Relaxed structures from a DFT study of the aqueous cleavage of the Si-O bond of Si(CH=CH2)(OH)2-OSiH3 (a cluster model of a low-k film or a silane's monolayer) by H3PO4; 3 further explicit waters

They can include metastable forms and fragments. Learned potentials proposed many of the starting structures.

The reactants' complex (2 C, 17 H, 10 O, 1 P and 2 Si atoms, singlet), relaxed in B3LYP-D4 in a continuum of water:
32
pbc="F F F"
C -1.985 -3.29 -2.239
C -0.829 -2.613 -2.16
Si -0.374 -1.496 -0.766
O 1.051 -2.006 -0.154
O -0.248 0.082 -1.25
O -1.545 -1.497 0.369
Si -3.002 -1.004 0.949
O -1.266 3.112 2.439
P -0.283 2.326 1.484
O 0.078 1.008 2.252
O -1.179 1.941 0.256
O 0.886 3.182 1.16
O 1.971 1.002 -2.311
O 2.247 -0.2 1.49
O 3.014 1.926 0.04
H -2.745 -3.233 -1.451
H -2.227 -3.934 -3.092
H -0.11 -2.718 -2.985
H 1.54 -1.403 0.46
H 0.597 0.398 -1.697
H -2.806 -0.24 2.202
H -3.696 -0.157 -0.051
H -3.824 -2.206 1.23
H -2.099 2.659 2.66
H 0.937 0.534 1.983
H -0.802 1.222 -0.363
H 2.448 1.348 -1.517
H 2.539 0.3 -2.665
H 2.849 -0.477 2.198
H 2.712 0.516 0.98
H 2.305 2.497 0.431
H 3.844 2.42 0.12

The products' complex (2 C, 17 H, 10 O, 1 P and 2 Si atoms, singlet), relaxed in B3LYP-D4 in a continuum of water:
32
pbc="F F F"
C 2.277 -0.769 -0.735
C 1.876 0.418 -1.218
Si 0.273 1.214 -0.805
O 0.459 2.688 -0.131
O -0.748 1.355 -2.087
O 1.771 1.956 2.135
Si 3.369 1.515 2.198
O -0.067 0.141 2.7
P -0.887 -0.416 1.594
O -2.406 -0.172 1.864
O -0.64 -1.944 1.39
O -0.598 0.23 0.194
O -2.392 -0.895 -2.227
O -3.994 -0.884 -0.019
O -0.879 -2.816 -0.997
H 3.252 -1.198 -0.994
H 1.653 -1.362 -0.059
H 2.554 0.964 -1.888
H 0.987 2.663 0.705
H -1.403 -2.149 -1.508
H 3.992 2.01 3.452
H 3.504 0.04 2.14
H 4.049 2.141 1.04
H -1.867 -0.067 -2.31
H -4.72 -0.25 -0.131
H -3.481 -0.853 -0.866
H 1.089 1.289 2.431
H -0.457 1.792 -2.902
H -3.053 -0.455 1.116
H -2.768 -1.067 -3.104
H -0.745 -2.303 0.427
H 0.001 -2.814 -1.405

An intermediate (2 C, 17 H, 10 O, 1 P and 2 Si atoms, singlet), relaxed in B3LYP-D4 in a continuum of water:
32
pbc="F F F"
C 0.655 2.306 0.962
C -0.525 1.67 1.018
Si -0.8 -0.169 1.07
O -1.813 -0.894 -0.054
O 0.319 -1.151 1.864
O -1.954 -0.188 2.335
Si -2.471 0.67 3.622
O 0.552 -0.303 -0.475
P 1.72 -1.177 -0.867
O 2.183 -2.026 0.364
O 1.347 -2.12 -2.051
O 2.979 -0.394 -1.319
O -0.022 1.541 -2.509
O 2.575 1.233 -3.22
O -1.138 -2.687 -1.969
H 0.729 3.397 1.042
H 1.598 1.764 0.838
H -1.425 2.286 1.154
H -2.699 -1.052 0.307
H 0.032 -1.461 2.736
H -3.251 1.862 3.196
H -3.347 -0.197 4.45
H -1.333 1.135 4.459
H -0.217 2.407 -2.12
H 1.549 -1.83 1.132
H 0.356 -2.417 -2.049
H 1.611 1.431 -3.068
H 0.066 0.937 -1.739
H 2.854 0.247 -2.13
H 2.622 0.815 -4.094
H -1.318 -3.575 -1.623
H -1.436 -2.059 -1.26

An intermediate (2 C, 17 H, 10 O, 1 P and 2 Si atoms, singlet), relaxed in B3LYP-D4 in a continuum of water:
32
pbc="F F F"
C 1.935 -1.311 -1.713
C 1.241 -0.173 -1.556
Si 0.246 0.337 -0.073
O 0.56 1.741 0.763
O 1.486 -0.617 1.104
O -1.036 1.124 -0.992
Si -1.047 2.599 -1.741
O -2.862 0.612 1.05
P -2.285 -0.863 1.155
O -3.103 -1.777 0.178
O -2.341 -1.359 2.547
O -0.845 -0.791 0.571
O -2.61 -0.875 -2.225
O 3.974 0.296 1.275
O 0.345 -1.177 3.455
H 2.434 -1.553 -2.658
H 2.028 -2.05 -0.912
H 1.186 0.503 -2.42
H 1.249 1.705 1.442
H 1.128 -0.835 2.015
H -1.953 2.503 -2.911
H -1.557 3.646 -0.822
H 0.312 2.973 -2.201
H -2.491 1.076 0.263
H 4.585 -0.198 0.704
H -2.056 -1.475 -2.748
H -2.011 -0.142 -1.955
H 2.427 -0.289 1.18
H 4.014 1.208 0.943
H -2.978 -1.515 -0.797
H -0.607 -1.3 3.239
H 0.629 -2.02 3.841

An intermediate (2 C, 17 H, 10 O, 1 P and 2 Si atoms, singlet), relaxed in B3LYP-D4 in a continuum of water:
32
pbc="F F F"
C 2.567 -0.766 -0.756
C 2.391 0.131 0.227
Si 0.851 1.124 0.494
O 0.83 2.759 0.264
O 1.361 1.475 2.382
O 0.198 0.955 -1.216
Si 0.488 2.001 -2.525
O -0.366 0.036 3.557
P -0.911 -0.59 2.295
O -2.387 -0.824 2.202
O -0.082 -1.923 2.058
O -0.505 0.356 1.063
O -1.373 -0.919 -1.638
O -3.534 -0.548 -0.206
O -0.424 -3.106 -0.25
H 3.488 -1.354 -0.836
H 1.804 -0.96 -1.515
H 3.209 0.251 0.95
H 1.151 3.306 0.995
H -0.769 -2.386 -0.829
H 0.151 1.197 -3.719
H -0.386 3.186 -2.433
H 1.916 2.367 -2.511
H 0.767 0.951 3.033
H -3.89 0.352 -0.265
H -2.244 -0.746 -1.154
H -0.472 0.143 -1.396
H 2.286 1.354 2.65
H -3.148 -0.62 0.71
H -1.587 -1.026 -2.579
H -0.256 -2.399 1.184
H -1.125 -3.777 -0.234

An intermediate (2 C, 17 H, 10 O, 1 P and 2 Si atoms, singlet), relaxed in B3LYP-D4 in a continuum of water:
32
pbc="F F F"
C -1.251 -2.205 0.711
C -0.549 -1.099 1
Si 0.898 -0.464 0.017
O 0.761 1.047 -0.684
O 2.411 -1.127 0.195
O 1.448 0.544 1.662
Si 2.963 0.551 2.395
O 0.239 -2.198 -3.828
P -0.165 -1.058 -2.801
O 0.561 -1.385 -1.471
O 0.139 0.329 -3.262
O -1.689 -1.374 -2.664
O -1.633 2.14 0.057
O -0.421 2.09 2.546
O -3.127 0.198 -1.223
H -1.032 -2.82 -0.167
H -2.076 -2.545 1.348
H -0.832 -0.549 1.905
H 0.625 1.02 -1.659
H 2.678 -1.746 -0.499
H 2.847 1.539 3.493
H 4 0.987 1.438
H 3.273 -0.78 2.953
H 1.177 -2.199 -4.086
H 0.738 1.179 2.036
H -2.232 -0.728 -2.079
H -1.804 3.018 -0.316
H -0.742 1.874 -0.278
H -0.1 2.972 2.789
H -0.974 2.225 1.739
H -3.519 -0.337 -0.516
H -2.611 0.901 -0.753

A reactant or product on its own (2 C, 7 H, 6 O, 1 P and 1 Si atoms, singlet), relaxed in B3LYP-D4 in a continuum of water:
17
pbc="F F F"
C 0.417 2.522 -0.108
C -0.148 1.675 -0.985
Si 0.272 -0.103 -1.048
O 0.313 -0.566 -2.608
O 1.611 -0.5 -0.178
O -0.869 -1.055 -0.275
P -1.041 -1.613 1.188
O 0.374 -2.149 1.623
O -1.223 -0.344 2.123
O -2.103 -2.622 1.296
H 0.149 3.584 -0.076
H 1.171 2.191 0.615
H -0.897 2.061 -1.688
H 0.48 -1.491 -2.847
H 2.458 -0.044 -0.3
H -2.085 0.105 2.056
H 1.121 -1.651 1.211
